Computed properties of SrCdPCl (Pmm2)

This crystal was built from SrHgPBr (Pmm2; itself a randomly generated crystal) by replacing Br by Cl, then replacing Hg by Cd.

Our DFT code relaxed the cell in PBE, with our DFT code's soft PAW datasets, plane waves to 420 eV, Gaussian smearing of 0.02 eV. That geometry also served for the hybrid B3LYP+D4+SOC (our DFT code) and r2SCAN (VASP). A copy was also relaxed with the machine-learned potential SevenNet-0.

Computing times, on virtual CPUs of a shared Intel Xeon (Granite Rapids) server
Method | k-points | One run
PBE (our DFT code) | 7×5×7 | 16 s on 1 CPU
r2SCAN (VASP) | 7×5×7 | not given
B3LYP+D4+SOC (our DFT code) | 4×3×4 | 4.4 min on 2 CPUs
SevenNet-0 | n/a | under 1 s on 1 CPU
One run is the wall time to compute the 4-atom cell from scratch, at fixed geometry with those k-points, plus any analysis of its bands, orbitals and charges, which differs between methods.

A machine-learned potential finds that this structure, once disturbed, distorts and gains at least 155 meV per atom. The formation energy's elemental references include orthorhombic P. In PBE, the valence edge lies off the points of symmetry and was only roughly located, which at times puts the hole mass 10% or more off.

The crystal is orthorhombic (Pmm2). Its primitive cell in extended XYZ format, in Å:
4
Lattice="0 0 -4.4022 0 6.0831 0 4.3848 0 0" pbc="T T T"
P 1.677 3.042 0
Cl 3.81 0 -2.201
Sr 1.7 0 0
Cd 0.547 3.042 -2.201

Sr has 4 Cl at 3.05 to 3.17 and 2 P at 3.04 Å.

Property | Method and value
Band gap (eV) | PBE gives 0.36, B3LYP+D4+SOC gives 1.29, r2SCAN gives 0.57
Formation energy (eV/atom) | PBE gives −1.015, SevenNet-0 gives −1.053
Volume per atom (Å³) | PBE gives 29.35, SevenNet-0 gives 28.90
Bulk modulus (GPa) | SevenNet-0 gives 16
Harmonic-mean electron mass (m_e) | PBE gives 0.343, r2SCAN gives 0.346
Harmonic-mean hole mass (m_e) | PBE gives 0.96, r2SCAN gives 0.93
Highest TO phonon at Γ (cm⁻¹) | PBE gives 320, SevenNet-0 gives 341

In PBE the gap is indirect; the valence edge is mainly P p; the conduction edge is mainly Cd s and Cd p. PBE+D3(BJ) in the program VASP has no result, as its relaxation didn't settle in 14 steps.

At 0 K, PBE finds almost no stiffness against one strain.